Relaxed structures: Ti6Al2O

Films of Ti6Al2O were cut with (0001) or (10-10) faces. Each has the bulk's composition, and bare surfaces. Indices refer to the conventional cell of the ordered crystal (P-3m1). The in-plane lattice was held at the bulk's, and all atoms relaxed.

The (0001) surface of Ti6Al2O (P-3m1), 9.3 Å film, relaxed in r2SCAN (VASP):
18
Lattice="5.7834 0 0 -2.8917 5.0086 0 0 0 20.0629" pbc="T T F"
Al 0 3.339 6.424
Ti 1.475 0.852 6.538
Ti 4.308 0.852 6.538
Ti 2.892 3.305 6.538
O 0 0 7.717
Al 2.892 1.67 8.846
Ti 0 1.702 8.909
Ti -1.417 4.157 8.909
Ti 1.417 4.157 8.909
Ti 1.474 0.851 11.154
Ti 4.309 0.851 11.154
Al 0 3.339 11.217
Ti 2.892 3.306 11.154
O 0 0 12.346
Ti 0 1.703 13.525
Ti -1.417 4.157 13.525
Ti 1.417 4.157 13.525
Al 2.892 1.67 13.639

The (0001) surface of Ti6Al2O (P-3m1), 9.3 Å film, relaxed in PBEsol (GPAW):
18
Lattice="5.7431 0 0 -2.8716 4.9737 0 0 0 20.0629" pbc="T T F"
Al 0 3.316 6.489
Ti 1.457 0.841 6.55
Ti 4.287 0.841 6.55
Ti 2.872 3.292 6.55
O 0 0 7.736
Al 2.872 1.658 8.841
Ti 0 1.688 8.916
Ti -1.41 4.13 8.916
Ti 1.41 4.13 8.916
Ti 1.462 0.844 11.147
Ti 4.281 0.844 11.147
Ti 2.872 3.286 11.147
Al 0 3.316 11.222
O 0 0 12.327
Ti 0 1.682 13.512
Ti -1.415 4.133 13.512
Ti 1.415 4.133 13.512
Al 2.872 1.658 13.574

The (10-10) surface of Ti6Al2O (P-3m1), 9.9 Å film, relaxed in r2SCAN (VASP):
18
Lattice="4.6744 0 0 0 5.7834 0 0 0 21.3388" pbc="T T F"
Ti 1.078 2.892 6.422
Al 1.078 0 6.53
Ti 3.369 1.455 7.333
Ti 3.369 4.328 7.333
O 4.636 2.892 8.123
Ti 1.225 1.438 8.991
Ti 1.225 4.345 8.991
Al 3.507 0 9.8
Ti 3.51 2.892 9.927
Ti 1.164 0 11.411
Al 1.167 2.892 11.538
Ti 3.449 1.454 12.348
Ti 3.449 4.33 12.348
O 0.038 0 13.216
Ti 1.305 1.437 14.005
Ti 1.305 4.347 14.005
Al 3.597 2.892 14.809
Ti 3.597 0 14.917

The (10-10) surface of Ti6Al2O (P-3m1), 9.9 Å film, relaxed in PBEsol (GPAW):
18
Lattice="4.6369 0 0 0 5.7431 0 0 0 21.3388" pbc="T T F"
Al 1.058 0 6.546
Ti 1.055 2.872 6.452
Ti 3.346 1.445 7.362
Ti 3.346 4.298 7.362
O 4.597 2.872 8.15
Ti 1.211 1.429 8.989
Ti 1.211 4.314 8.989
Al 3.485 0 9.806
Ti 3.486 2.872 9.932
Ti 1.15 0 11.406
Al 1.151 2.872 11.532
Ti 3.426 1.443 12.35
Ti 3.426 4.3 12.35
O 0.039 0 13.189
Ti 1.291 1.427 13.977
Ti 1.291 4.316 13.977
Al 3.579 2.872 14.792
Ti 3.582 0 14.887
